Relaxed point defects in Ba4As2Se (I-42d)

Each is one defect in a periodic cell, named by the atoms that it adds and removes. Nearby atoms may have rearranged, and its site needn't be the most stable one. Unless it was free, the lattice is the bulk crystal's, which may come from another functional.

One Se vacancy (As24Ba48Se11), relaxed in r2SCAN:
83
Lattice="9.9903 0 0 0 -9.9903 0 0 0 -29.8598" pbc="T T T"
Ba 6.797 -9.3 -29.251
Ba 3.194 -0.69 -29.251
As 3.706 -7.493 -28.613
As 6.285 -2.497 -28.613
Ba 6.811 -5.697 -27.985
Ba 3.18 -4.293 -27.985
Se 0 -4.995 -27.369
Ba 0.709 -8.158 -26.708
Ba 9.282 -1.833 -26.708
As 7.496 -8.704 -26.128
As 2.495 -1.286 -26.128
Ba 4.309 -8.177 -25.496
Ba 5.682 -1.813 -25.496
Se 4.995 -4.995 -24.887
Ba 8.169 -5.687 -24.255
Ba 1.822 -4.304 -24.255
As 1.289 -7.491 -23.614
As 8.702 -2.499 -23.614
Ba 8.175 -9.297 -23.004
Ba 1.815 -0.694 -23.004
Se 4.995 0 -22.396
Ba 4.3 -6.813 -21.77
Ba 5.69 -3.178 -21.77
As 7.49 -6.281 -21.143
As 2.5 -3.709 -21.143
Ba 0.69 -6.809 -20.509
Ba 9.301 -3.181 -20.509
Se 0 0 -19.9
Ba 6.811 -9.297 -19.284
Ba 3.179 -0.693 -19.284
As 3.71 -7.494 -18.656
As 6.28 -2.497 -18.656
Ba 6.808 -5.689 -18.032
Ba 3.182 -4.302 -18.032
Se 0 -4.995 -17.415
Ba 0.695 -8.176 -16.797
Ba 9.296 -1.814 -16.797
As 7.494 -8.704 -16.173
As 2.497 -1.286 -16.173
Ba 4.303 -8.176 -15.546
Ba 5.688 -1.814 -15.546
Se 4.995 -4.995 -14.93
Ba 8.176 -5.688 -14.314
Ba 1.814 -4.303 -14.314
As 1.286 -7.494 -13.687
As 8.704 -2.497 -13.687
Ba 8.176 -9.296 -13.063
Ba 1.814 -0.695 -13.063
Se 4.995 0 -12.445
Ba 4.302 -6.808 -11.828
Ba 5.689 -3.182 -11.828
As 7.494 -6.28 -11.204
As 2.497 -3.71 -11.204
Ba 0.693 -6.811 -10.576
Ba 9.297 -3.179 -10.576
Se 0 0 -9.959
Ba 6.809 -9.301 -9.35
Ba 3.181 -0.69 -9.35
As 3.709 -7.49 -8.717
As 6.281 -2.5 -8.717
Ba 6.813 -5.69 -8.09
Ba 3.178 -4.3 -8.09
Se 0 -4.995 -7.464
Ba 0.694 -8.175 -6.856
Ba 9.297 -1.815 -6.856
As 7.491 -8.702 -6.245
As 2.499 -1.289 -6.245
Ba 4.304 -8.169 -5.605
Ba 5.687 -1.822 -5.605
Se 4.995 -4.995 -4.973
Ba 8.177 -5.682 -4.364
Ba 1.813 -4.309 -4.364
As 1.286 -7.496 -3.732
As 8.704 -2.495 -3.732
Ba 8.158 -9.282 -3.152
Ba 1.833 -0.709 -3.152
Se 4.995 0 -2.491
Ba 4.293 -6.811 -1.875
Ba 5.697 -3.18 -1.875
As 7.493 -6.285 -1.247
As 2.497 -3.706 -1.247
Ba 0.69 -6.797 -0.609
Ba 9.3 -3.194 -0.609
